Relaxed structures: P63/mmc LiNbO2(0001) on P-3m1 SnSe2(0001)

12 cells of LiNbO2(0001) on 7 of SnSe2(0001), with [01-10] along [5-4-10]; the film is strained by +1.1% and +1.1% in the plane and −0.3% along its normal. The learned potential PET-MAD placed the film on the substrate, for up to three pairs of terminations. DFT then relaxed up to 6 Å on each side of the interface, with the rest of the substrate held and the rest of the film rigid, and the same atoms of each slab alone.

The interface (48 Li, 48 Nb, 96 O, 56 Se and 28 Sn atoms), relaxed in r2SCAN+rVV10:
276
Lattice="-1.9172 9.9623 0 -7.669 -6.6416 0 0 0 57.6" pbc="T T F"
Se -7.662 -2.209 6.825
Se -3.827 -2.209 6.825
Se -5.744 1.112 6.825
Se -1.91 1.112 6.825
Se -7.661 4.433 6.825
Se -3.827 4.433 6.825
Se -1.91 7.754 6.825
Sn -5.744 -3.318 8.393
Sn -7.661 0.003 8.393
Sn -3.827 0.003 8.393
Sn -9.578 3.324 8.393
Sn -5.744 3.324 8.393
Sn -1.909 3.324 8.393
Sn -3.827 6.645 8.393
Se -7.664 -4.425 9.966
Se -5.747 -1.104 9.966
Se -1.912 -1.104 9.966
Se -7.664 2.217 9.966
Se -3.83 2.217 9.966
Se -5.747 5.537 9.966
Se -1.912 5.537 9.966
Se -7.669 -2.214 12.999
Se -3.834 -2.214 12.999
Se -5.752 1.107 12.999
Se -1.917 1.107 12.999
Se -7.669 4.428 12.999
Se -3.834 4.428 12.999
Se -1.917 7.749 12.999
Sn -5.752 -3.321 14.575
Sn -7.669 0 14.575
Sn -3.834 0 14.575
Sn 0 0 14.575
Sn -5.752 3.321 14.575
Sn -1.917 3.321 14.575
Sn -3.834 6.642 14.575
Se -7.669 -4.428 16.15
Se -5.752 -1.107 16.15
Se -1.917 -1.107 16.15
Se -7.669 2.214 16.15
Se -3.834 2.214 16.15
Se -5.752 5.535 16.15
Se -1.917 5.535 16.15
Se -7.669 -2.214 19.219
Se -3.834 -2.214 19.219
Se -5.752 1.107 19.219
Se -1.917 1.107 19.219
Se -7.669 4.428 19.219
Se -3.834 4.428 19.219
Se -1.917 7.749 19.219
Sn -5.752 -3.321 20.795
Sn -7.669 0 20.795
Sn -3.834 0 20.795
Sn 0 0 20.795
Sn -5.752 3.321 20.795
Sn -1.917 3.321 20.795
Sn -3.834 6.642 20.795
Se -7.669 -4.428 22.37
Se -5.752 -1.107 22.37
Se -1.917 -1.107 22.37
Se -7.669 2.214 22.37
Se -3.834 2.214 22.37
Se -5.752 5.535 22.37
Se -1.917 5.535 22.37
Se -1.921 1.123 25.338
Se -7.643 4.456 25.348
Se -3.815 -2.276 25.383
Se -7.642 -2.242 25.378
Se -5.78 1.092 25.386
Se -3.806 4.428 25.366
Se -1.924 7.699 25.399
Sn -7.652 -6.618 26.848
Sn -3.826 -0.022 26.867
Sn -5.732 3.342 26.903
Sn -1.901 3.325 26.932
Sn -5.746 -3.328 26.969
Sn -7.689 -0.039 26.95
Sn -3.846 6.608 26.983
Se -5.725 -1.102 28.54
Se -1.887 -1.094 28.514
Se -7.697 2.228 28.515
Se -3.839 2.216 28.502
Se -7.68 -4.412 28.556
Se -5.76 5.529 28.597
Se -1.915 5.5 28.602
Li -0.829 3.895 30.71
Li -1.811 8.859 30.692
Li -5.626 -2.234 30.799
Li -2.777 -1.66 30.792
Li -6.589 2.778 30.769
Li -3.708 3.371 30.772
O -2.119 2.805 31.84
O -6.911 -3.287 31.852
O -4.04 -2.739 31.855
O -5.939 -0.618 31.936
O -3.069 -0.068 31.918
O -0.184 0.481 31.908
O -7.873 1.682 31.868
O -5.003 2.247 31.854
O -6.897 4.361 31.919
O -4.021 4.921 31.919
O -1.136 5.471 31.928
O -3.078 7.77 31.855
Nb -5.303 -3.909 33.123
Nb -6.262 1.075 33.128
Nb -3.386 1.63 33.112
Nb -0.51 2.181 33.109
Nb -4.344 6.608 33.124
Nb -1.468 7.163 33.125
Nb -7.223 -1.675 33.183
Nb -4.348 -1.119 33.183
Nb -1.472 -0.568 33.169
Nb -8.185 3.305 33.173
Nb -5.307 3.861 33.177
Nb -2.428 4.414 33.174
O -6.904 -3.36 34.447
O -4.981 2.182 34.448
O -2.107 2.731 34.439
O -3.068 7.716 34.449
O -4.025 -2.803 34.452
O -5.947 -0.563 34.481
O -3.069 -0.007 34.468
O -0.199 0.545 34.463
O -7.862 1.628 34.454
O -6.909 4.416 34.471
O -4.029 4.969 34.471
O -1.156 5.522 34.476
Li -6.589 -4.993 35.72
Li -5.622 -2.246 35.73
Li -2.745 -1.693 35.727
Li -7.545 -0.012 35.726
Li -4.668 0.543 35.724
Li -1.794 1.095 35.717
Li -6.585 2.736 35.728
Li -3.707 3.287 35.725
Li -0.831 3.839 35.726
Li -5.628 5.523 35.724
Li -2.751 6.074 35.723
Li -1.79 8.822 35.726
O -5.307 -3.897 37.003
O -7.224 -1.683 37.003
O -4.348 -1.129 37.003
O -1.472 -0.576 37.003
O -6.265 1.085 37.003
O -3.39 1.638 37.003
O -0.514 2.192 37.003
O -8.183 3.299 37.003
O -5.307 3.852 37.003
O -2.431 4.406 37.003
O -4.348 6.619 37.003
O -1.472 7.173 37.003
Nb -6.904 -3.344 38.321
Nb -4.028 -2.79 38.321
Nb -5.946 -0.576 38.321
Nb -3.07 -0.023 38.321
Nb -0.194 0.531 38.321
Nb -7.863 1.637 38.321
Nb -4.987 2.191 38.321
Nb -2.111 2.744 38.321
Nb -6.904 4.405 38.321
Nb -4.028 4.958 38.321
Nb -1.152 5.512 38.321
Nb -3.07 7.726 38.321
O -5.307 -3.897 39.639
O -7.224 -1.683 39.639
O -4.348 -1.13 39.639
O -1.472 -0.576 39.639
O -6.265 1.084 39.639
O -3.389 1.638 39.639
O -0.513 2.191 39.639
O -8.182 3.298 39.639
O -5.307 3.851 39.639
O -2.431 4.405 39.639
O -4.348 6.619 39.639
O -1.472 7.172 39.639
Li -6.584 -5.004 40.906
Li -5.626 -2.237 40.906
Li -2.75 -1.683 40.906
Li -7.543 -0.023 40.906
Li -4.667 0.53 40.906
Li -1.791 1.084 40.906
Li -6.584 2.744 40.906
Li -3.708 3.298 40.906
Li -0.833 3.851 40.906
Li -5.626 5.512 40.906
Li -2.75 6.065 40.906
Li -1.791 8.832 40.906
O -6.904 -3.344 42.173
O -4.028 -2.791 42.173
O -5.945 -0.577 42.173
O -3.069 -0.023 42.173
O -0.193 0.53 42.173
O -7.862 1.637 42.173
O -4.987 2.19 42.173
O -2.111 2.744 42.173
O -6.904 4.404 42.173
O -4.028 4.958 42.173
O -1.152 5.511 42.173
O -3.069 7.725 42.173
Nb -5.306 -3.897 43.49
Nb -7.223 -1.683 43.49
Nb -4.347 -1.13 43.49
Nb -1.471 -0.576 43.49
Nb -6.265 1.084 43.49
Nb -3.389 1.637 43.49
Nb -0.513 2.191 43.49
Nb -8.182 3.298 43.49
Nb -5.306 3.851 43.49
Nb -2.43 4.405 43.49
Nb -4.347 6.619 43.49
Nb -1.471 7.172 43.49
O -6.903 -3.344 44.807
O -4.027 -2.79 44.807
O -5.945 -0.576 44.807
O -3.069 -0.023 44.807
O -0.193 0.53 44.807
O -7.862 1.637 44.807
O -4.986 2.191 44.807
O -2.11 2.744 44.807
O -6.903 4.405 44.807
O -4.027 4.958 44.807
O -1.152 5.512 44.807
O -3.069 7.725 44.807
Li -6.579 -4.995 46.068
Li -5.619 -2.246 46.075
Li -2.743 -1.693 46.075
Li -7.537 -0.014 46.068
Li -4.661 0.539 46.068
Li -1.785 1.093 46.068
Li -6.578 2.735 46.075
Li -3.702 3.288 46.075
Li -0.826 3.842 46.075
Li -5.62 5.52 46.068
Li -2.744 6.074 46.068
Li -1.785 8.823 46.075
O -5.308 -3.879 47.341
O -7.219 -1.698 47.303
O -4.343 -1.144 47.303
O -1.467 -0.591 47.303
O -6.266 1.102 47.341
O -3.39 1.656 47.341
O -0.515 2.209 47.341
O -8.177 3.283 47.303
O -5.301 3.837 47.303
O -2.425 4.39 47.303
O -4.349 6.637 47.341
O -1.473 7.19 47.341
Nb -5.941 -0.589 48.608
Nb -3.065 -0.036 48.608
Nb -0.189 0.517 48.608
Nb -6.899 4.392 48.608
Nb -4.023 4.945 48.608
Nb -1.148 5.499 48.608
Nb -6.905 -3.329 48.673
Nb -4.03 -2.775 48.673
Nb -7.864 1.652 48.673
Nb -4.988 2.206 48.673
Nb -2.112 2.759 48.673
Nb -3.071 7.74 48.673
O -7.227 -1.656 49.913
O -4.352 -1.103 49.913
O -1.476 -0.549 49.913
O -8.186 3.325 49.913
O -5.31 3.879 49.913
O -2.434 4.432 49.913
O -5.298 -3.931 49.992
O -6.256 1.05 49.992
O -3.381 1.603 49.992
O -0.505 2.157 49.992
O -4.339 6.584 49.992
O -1.463 7.138 49.992
Li -6.571 -5.05 50.814
Li -7.53 -0.069 50.814
Li -4.654 0.485 50.814
Li -1.778 1.038 50.814
Li -5.613 5.466 50.814
Li -2.737 6.019 50.814

The strained slab of P63/mmc LiNbO2(0001) alone (48 Li, 48 Nb and 96 O atoms), relaxed in r2SCAN+rVV10:
192
Lattice="-1.9172 9.9623 0 -7.669 -6.6416 0 0 0 33.6" pbc="T T F"
Li -5.633 -2.198 6.833
Li -2.757 -1.644 6.833
Li -6.591 2.784 6.833
Li -3.716 3.337 6.833
Li -0.84 3.891 6.833
Li -1.798 8.872 6.833
O -6.914 -3.29 7.693
O -4.038 -2.737 7.693
O -7.872 1.691 7.693
O -4.997 2.245 7.693
O -2.121 2.798 7.693
O -3.079 7.779 7.693
O -5.939 -0.605 7.769
O -3.064 -0.052 7.769
O -0.188 0.502 7.769
O -6.898 4.376 7.769
O -4.022 4.93 7.769
O -1.146 5.483 7.769
Nb -5.305 -3.902 9.012
Nb -6.264 1.079 9.012
Nb -3.388 1.632 9.012
Nb -0.512 2.186 9.012
Nb -4.346 6.613 9.012
Nb -1.471 7.167 9.012
Nb -7.227 -1.666 9.069
Nb -4.351 -1.112 9.069
Nb -1.475 -0.559 9.069
Nb -8.185 3.315 9.069
Nb -5.309 3.869 9.069
Nb -2.434 4.422 9.069
O -6.902 -3.351 10.344
O -4.026 -2.797 10.344
O -7.861 1.631 10.344
O -4.985 2.184 10.344
O -2.109 2.738 10.344
O -3.068 7.719 10.344
O -5.949 -0.556 10.371
O -3.073 -0.003 10.371
O -0.197 0.551 10.371
O -6.907 4.425 10.371
O -4.032 4.979 10.371
O -1.156 5.532 10.371
Li -6.587 -4.987 11.621
Li -5.624 -2.24 11.625
Li -2.747 -1.687 11.625
Li -7.545 -0.005 11.621
Li -4.669 0.548 11.621
Li -1.794 1.101 11.621
Li -6.582 2.741 11.625
Li -3.707 3.295 11.624
Li -0.83 3.848 11.625
Li -5.628 5.529 11.621
Li -2.752 6.082 11.621
Li -1.789 8.829 11.625
O -5.307 -3.89 12.899
O -7.224 -1.676 12.899
O -4.348 -1.123 12.899
O -1.472 -0.569 12.899
O -6.266 1.091 12.899
O -3.39 1.644 12.899
O -0.514 2.198 12.899
O -8.183 3.305 12.899
O -5.307 3.858 12.899
O -2.431 4.412 12.899
O -4.348 6.626 12.899
O -1.472 7.179 12.899
Nb -6.904 -3.337 14.216
Nb -4.029 -2.784 14.216
Nb -5.946 -0.57 14.216
Nb -3.07 -0.017 14.216
Nb -0.194 0.537 14.216
Nb -7.863 1.644 14.216
Nb -4.987 2.197 14.216
Nb -2.111 2.751 14.216
Nb -6.904 4.411 14.216
Nb -4.029 4.964 14.216
Nb -1.153 5.518 14.216
Nb -3.07 7.732 14.216
O -5.307 -3.891 15.534
O -7.224 -1.677 15.534
O -4.348 -1.124 15.534
O -1.472 -0.57 15.534
O -6.265 1.09 15.534
O -3.389 1.644 15.534
O -0.514 2.197 15.534
O -8.183 3.304 15.534
O -5.307 3.857 15.534
O -2.431 4.411 15.534
O -4.348 6.625 15.534
O -1.472 7.178 15.534
Li -6.585 -4.998 16.801
Li -5.626 -2.231 16.801
Li -2.75 -1.677 16.801
Li -7.543 -0.017 16.801
Li -4.667 0.537 16.801
Li -1.791 1.09 16.801
Li -6.585 2.751 16.801
Li -3.709 3.304 16.801
Li -0.833 3.857 16.801
Li -5.626 5.518 16.801
Li -2.75 6.071 16.801
Li -1.791 8.839 16.801
O -6.904 -3.338 18.068
O -4.028 -2.785 18.068
O -5.945 -0.571 18.068
O -3.07 -0.017 18.068
O -0.194 0.536 18.068
O -7.863 1.643 18.068
O -4.987 2.197 18.068
O -2.111 2.75 18.068
O -6.904 4.41 18.068
O -4.028 4.964 18.068
O -1.152 5.517 18.068
O -3.069 7.731 18.068
Nb -5.306 -3.891 19.385
Nb -7.223 -1.677 19.385
Nb -4.347 -1.124 19.385
Nb -1.472 -0.57 19.385
Nb -6.265 1.09 19.385
Nb -3.389 1.644 19.385
Nb -0.513 2.197 19.385
Nb -8.182 3.304 19.385
Nb -5.306 3.857 19.385
Nb -2.43 4.411 19.385
Nb -4.348 6.625 19.385
Nb -1.472 7.178 19.385
O -6.904 -3.338 20.702
O -4.028 -2.784 20.702
O -5.945 -0.57 20.702
O -3.069 -0.017 20.702
O -0.193 0.537 20.702
O -7.862 1.644 20.702
O -4.986 2.197 20.702
O -2.111 2.751 20.702
O -6.904 4.411 20.702
O -4.028 4.964 20.702
O -1.152 5.518 20.702
O -3.069 7.732 20.702
Li -6.579 -4.989 21.963
Li -5.62 -2.24 21.97
Li -2.744 -1.687 21.97
Li -7.537 -0.008 21.963
Li -4.661 0.545 21.963
Li -1.786 1.099 21.963
Li -6.578 2.741 21.97
Li -3.702 3.294 21.97
Li -0.826 3.848 21.97
Li -5.62 5.527 21.963
Li -2.744 6.08 21.963
Li -1.785 8.829 21.97
O -5.308 -3.873 23.237
O -7.219 -1.692 23.198
O -4.343 -1.138 23.198
O -1.467 -0.585 23.198
O -6.266 1.108 23.237
O -3.391 1.662 23.237
O -0.515 2.215 23.237
O -8.178 3.289 23.198
O -5.302 3.843 23.198
O -2.426 4.396 23.198
O -4.349 6.643 23.237
O -1.473 7.196 23.237
Nb -5.941 -0.583 24.503
Nb -3.065 -0.03 24.503
Nb -0.189 0.524 24.503
Nb -6.899 4.398 24.503
Nb -4.024 4.951 24.503
Nb -1.148 5.505 24.503
Nb -6.906 -3.323 24.568
Nb -4.03 -2.769 24.568
Nb -7.864 1.658 24.568
Nb -4.988 2.212 24.568
Nb -2.112 2.765 24.568
Nb -3.071 7.747 24.568
O -7.228 -1.65 25.808
O -4.352 -1.096 25.808
O -1.476 -0.543 25.808
O -8.186 3.331 25.808
O -5.31 3.885 25.808
O -2.434 4.438 25.808
O -5.298 -3.925 25.887
O -6.257 1.056 25.887
O -3.381 1.609 25.887
O -0.505 2.163 25.887
O -4.339 6.59 25.887
O -1.463 7.144 25.887
Li -6.572 -5.044 26.709
Li -7.53 -0.063 26.709
Li -4.654 0.491 26.709
Li -1.778 1.044 26.709
Li -5.613 5.472 26.709
Li -2.737 6.025 26.709
